Relaxed structures from a DFT study of these cases:
- bulk polar (Pca21) Hf0.5Zr0.5O2; ordered alloy, stress-free
- bulk bcc Mo; stress-free
- a shorted capacitor of polar (Pca21) Hf0.5Zr0.5O2 (001) between Mo(111) electrodes; 8 cation planes thick, ordered alloy, bcc Mo strained to fit the film, abrupt single-domain model

They can include metastable forms, forms that only their symmetry keeps from distorting, and reference structures, such as a clean host or a free molecule. Many lattices were held, and may come from another functional. Learned potentials proposed many of the starting structures, and made any amorphous part.

A periodic stack of film and electrode (24 Hf, 45 Mo, 96 O and 24 Zr atoms), relaxed in r2SCAN+rVV10 with its third lattice vector free:
189
Lattice="5.2469 5.0351 0 -5.2423 10.0702 0 -3.3021 -0.6176 29.8401" pbc="T T T"
Zr 2.42 2.714 0.018
Hf 5.022 5.008 0.037
Hf -0.189 9.964 0.033
Zr -2.708 7.592 0.097
O 3.316 5.975 0.577
O -1.903 11.054 0.64
O 0.698 11.712 0.595
O -1.863 5.941 0.714
O 0.719 6.688 0.687
O 0.719 1.634 0.757
O -1.258 3.566 1.003
O -3.883 9.046 1.089
O 1.36 4.077 1.209
O -1.251 8.608 1.308
O 1.301 9.045 1.324
O -1.294 13.686 1.318
Hf 0.149 2.657 2.481
Zr -2.474 4.988 2.528
Zr -2.493 10.073 2.491
Hf 0.129 12.707 2.487
Zr 2.769 5.005 2.556
Hf 0.155 7.703 2.599
O -3.318 6.732 3.103
O -0.705 0.948 3.16
O -0.7 5.969 3.197
O 1.919 6.741 3.18
O -0.705 11.009 3.167
O -3.337 11.779 3.178
O -1.399 3.6 3.701
O 1.201 4.042 3.749
O -4.056 9.07 3.694
O -1.409 8.681 3.78
O 1.208 9.084 3.813
O -1.395 13.689 3.79
Hf -0.194 4.992 5.039
Zr -2.818 7.686 5.04
Hf -5.435 10.018 5.036
Zr 2.432 7.689 5.07
Hf -0.206 10.024 5.068
Zr -2.821 12.728 5.068
O -1.98 5.942 5.649
O 0.638 1.681 5.692
O 3.278 5.941 5.656
O 0.643 6.719 5.685
O -1.971 10.989 5.676
O 0.644 11.759 5.67
O -1.257 3.613 6.274
O 1.341 4.045 6.288
O -1.263 8.638 6.299
O -3.897 9.076 6.264
O 1.337 9.074 6.311
O -1.249 13.69 6.3
Hf 0.146 2.667 7.568
Zr -2.479 5.003 7.582
Zr 2.772 5.004 7.582
Hf 0.147 7.704 7.58
Zr -2.478 10.039 7.58
Hf 0.147 12.737 7.565
O -0.689 0.935 8.201
O -0.69 5.965 8.198
O -3.314 6.754 8.165
O 1.931 6.756 8.167
O -0.684 11.002 8.195
O -3.315 11.79 8.172
O -1.391 3.612 8.814
O 1.21 4.047 8.816
O -1.386 8.653 8.819
O -4.036 9.082 8.809
O 1.213 9.083 8.827
O -1.384 13.683 8.817
Hf -0.199 4.984 10.092
Zr -2.814 7.686 10.092
Zr 2.424 7.688 10.108
Hf -5.445 10.03 10.088
Hf -0.194 10.021 10.098
Zr -2.815 12.727 10.101
O 0.632 1.703 10.696
O -1.996 5.924 10.675
O 3.253 5.924 10.661
O -4.612 6.738 10.697
O 0.62 6.737 10.687
O -1.985 10.961 10.674
O -1.265 3.6 11.349
O 1.336 4.05 11.341
O -1.264 8.633 11.347
O -3.905 9.079 11.341
O 1.328 9.083 11.349
O -1.265 13.681 11.34
Hf 0.167 2.664 12.604
Zr -2.466 4.994 12.616
Zr 2.77 5.018 12.625
Hf -5.095 7.714 12.588
Hf 0.157 7.674 12.61
Zr -2.465 10.031 12.61
O -0.629 0.875 13.131
O -0.657 5.897 13.14
O 1.982 6.813 13.096
O -0.633 10.959 13.146
O -3.261 11.82 13.136
O -3.304 6.773 13.184
O -1.367 3.577 13.891
O 1.231 4.062 13.864
O -1.37 8.62 13.874
O -4.015 9.087 13.882
O 1.25 9.086 13.875
O -1.353 13.655 13.873
Hf -0.183 10.043 15.045
Zr -2.845 2.679 15.148
Hf -0.238 4.95 15.112
Zr -2.854 7.672 15.114
Hf -5.465 10.065 15.078
Zr -2.809 12.717 15.109
O -2.103 0.813 15.403
O 0.51 6.833 15.424
O -2.074 5.841 15.508
O -2.005 10.903 15.518
O -4.672 11.865 15.509
O -4.721 6.826 15.638
O 1.292 4.061 16.365
O -1.314 8.689 16.396
O -3.973 9.187 16.417
O -1.313 13.703 16.446
O -1.327 3.524 16.46
O -4.029 4.158 16.464
Zr 2.688 5.121 17.449
Hf 0.032 7.539 17.378
Hf -5.067 7.763 17.534
Zr -2.449 10.067 17.511
Hf 0.26 2.652 17.567
Zr -2.46 5.019 17.604
O -0.42 5.571 17.595
O 2.02 7.06 17.577
O -3.084 7.008 17.654
O -5.856 10.899 17.672
O -3.068 11.989 17.672
O -0.57 11.009 18.204
Mo -3.436 2.92 19.5
Mo 0.224 4.957 19.541
Mo -2.824 7.664 19.593
Mo -2.002 11.907 19.592
Mo -5.939 10.657 19.671
Mo -4.806 5.889 20.252
Mo -1.319 3.087 20.448
Mo -3.638 10.005 20.449
Mo -2.662 14.206 20.406
Mo -0.551 7.159 20.513
Mo -2.294 5.348 21.27
Mo -5.371 8.3 21.308
Mo -1.22 9.428 21.375
Mo -4.306 12.476 21.359
Mo -3.244 1.357 21.5
Mo -2.979 7.659 22.337
Mo -1.892 11.758 22.314
Mo -3.955 3.709 22.353
Mo 0.212 4.749 22.4
Mo -6.054 10.753 22.385
Mo -1.514 3.053 23.315
Mo -4.681 6.021 23.256
Mo -0.494 7.031 23.294
Mo -3.618 10.062 23.251
Mo -2.544 14.1 23.267
Mo -5.378 8.355 24.188
Mo -1.184 9.381 24.209
Mo -4.3 12.457 24.215
Mo -3.258 1.362 24.341
Mo -2.227 5.376 24.319
Mo -4.028 3.711 25.187
Mo 0.263 4.685 25.241
Mo -2.926 7.697 25.204
Mo -6.032 10.749 25.184
Mo -1.836 11.748 25.224
Mo -3.598 10.062 26.013
Mo -1.508 3.032 26.157
Mo -4.695 5.98 26.195
Mo -0.424 7.022 26.18
Mo -7.783 9.098 26.164
Mo -2.19 5.347 26.92
Mo -5.291 8.437 26.879
Mo -4.241 12.376 26.894
Mo -3.271 1.444 26.984
Mo -1.318 9.289 26.982
O -3.942 5.429 28.111
O -7.877 9.854 28.152
O -2.282 3.035 28.445
O -4.576 12.945 28.727
O -4.939 8.254 28.773
O -1.837 8.74 28.793
Hf -3.416 4.397 29.743
Zr -0.952 7.067 29.808
